Relaxed structures: Fm-3m PtIn2(111) on P63/mmc InSe(0001)

3 cells of PtIn2(111) on 4 of InSe(0001), with [11-2] along [11-20]; the film is strained by +2.9% and +2.9% in the plane and −3.0% along its normal. The learned potential PET-MAD placed the film on the substrate, for up to three pairs of terminations. DFT then relaxed up to 6 Å on each side of the interface, with the rest of the substrate held and the rest of the film rigid, and the same atoms of each slab alone.

The interface (48 In, 12 Pt and 24 Se atoms), relaxed in r2SCAN+rVV10:
84
Lattice="8.0513 0 0 -4.0256 6.9726 0 0 0 50.4" pbc="T T F"
Se 0.006 2.33 6.709
Se 4.032 2.33 6.709
Se -2.006 5.816 6.709
Se 2.019 5.816 6.709
In 2.019 1.17 7.978
In 6.044 1.17 7.978
In 0.006 4.656 7.978
In 4.032 4.656 7.978
In 2.013 1.162 10.776
In 6.038 1.162 10.776
In 0 4.648 10.776
In 4.026 4.648 10.776
Se 0 2.324 12.044
Se 4.026 2.324 12.044
Se -2.013 5.81 12.044
Se 2.013 5.81 12.044
Se 2.013 1.162 15.173
Se 6.038 1.162 15.173
Se 0 4.648 15.173
Se 4.026 4.648 15.173
In 0 2.324 16.441
In 4.026 2.324 16.441
In -2.013 5.81 16.441
In 2.013 5.81 16.441
In 0 2.324 19.232
In 4.026 2.324 19.232
In -2.013 5.81 19.232
In 2.013 5.81 19.232
Se 2.013 1.162 20.499
Se 6.038 1.162 20.499
Se 0 4.648 20.499
Se 4.026 4.648 20.499
Se 0 2.324 23.628
Se 4.026 2.324 23.628
Se -2.013 5.81 23.628
Se 2.013 5.81 23.628
In 2.008 1.162 24.887
In 6.035 1.165 24.884
In 4.024 4.649 24.89
In 0 4.651 24.885
In 2.031 1.117 27.674
In 6.076 1.161 27.668
In -0.023 4.663 27.675
In 4.121 4.654 27.678
Se 2.067 5.798 28.926
Se 0.018 2.339 28.958
Se 4.039 2.301 28.953
Se -1.984 5.819 29.093
In 3.236 1.387 31.726
In -0.797 3.634 31.728
In 3.172 6.005 31.718
Pt -2.149 6.014 32.288
Pt 5.902 1.361 32.446
Pt 1.875 3.686 32.431
In 0.539 1.329 33.17
In 4.555 3.691 33.17
In 0.508 5.996 33.169
In 5.857 1.305 35.15
In 1.838 3.63 35.14
In -2.183 5.958 35.056
Pt 0.486 1.272 35.88
Pt 4.515 3.625 35.884
Pt 0.471 5.929 35.883
In 3.164 1.282 36.717
In -0.861 3.606 36.717
In 3.164 5.93 36.717
In 0.48 1.282 38.622
In 4.505 3.606 38.622
In 0.48 5.93 38.622
Pt 3.165 1.282 39.457
Pt -0.86 3.606 39.457
Pt 3.165 5.93 39.457
In 5.851 1.284 40.274
In 1.825 3.609 40.274
In -2.201 5.933 40.274
In 3.168 1.285 42.198
In -0.858 3.609 42.198
In 3.168 5.933 42.198
Pt 5.853 1.284 42.997
Pt 1.827 3.608 42.997
Pt -2.198 5.932 42.997
In 0.486 1.285 43.727
In 4.511 3.609 43.727
In 0.486 5.933 43.727

The strained slab of Fm-3m PtIn2(111) alone (24 In and 12 Pt atoms), relaxed in r2SCAN+rVV10:
36
Lattice="8.0513 0 0 -4.0256 6.9726 0 0 0 25.6" pbc="T T F"
In 3.205 1.374 6.771
In -0.821 3.698 6.771
In 3.205 6.022 6.771
Pt 5.898 1.391 7.499
Pt 1.873 3.715 7.499
Pt -2.153 6.039 7.499
In 0.522 1.376 8.271
In 4.548 3.701 8.271
In 0.522 6.025 8.271
In 5.88 1.364 10.223
In 1.854 3.688 10.223
In -2.172 6.012 10.223
Pt 0.502 1.347 10.999
Pt 4.527 3.671 10.999
Pt 0.502 5.995 10.999
In 3.186 1.348 11.84
In -0.84 3.672 11.84
In 3.186 5.996 11.84
In 0.502 1.348 13.745
In 4.527 3.672 13.745
In 0.501 5.996 13.745
Pt 3.187 1.348 14.579
Pt -0.839 3.672 14.579
Pt 3.187 5.997 14.579
In 5.872 1.351 15.397
In 1.847 3.675 15.397
In -2.179 5.999 15.397
In 3.19 1.351 17.321
In -0.836 3.675 17.321
In 3.19 6 17.321
Pt 5.875 1.35 18.12
Pt 1.849 3.674 18.12
Pt -2.176 5.999 18.12
In 0.507 1.351 18.85
In 4.533 3.675 18.85
In 0.507 5.999 18.85
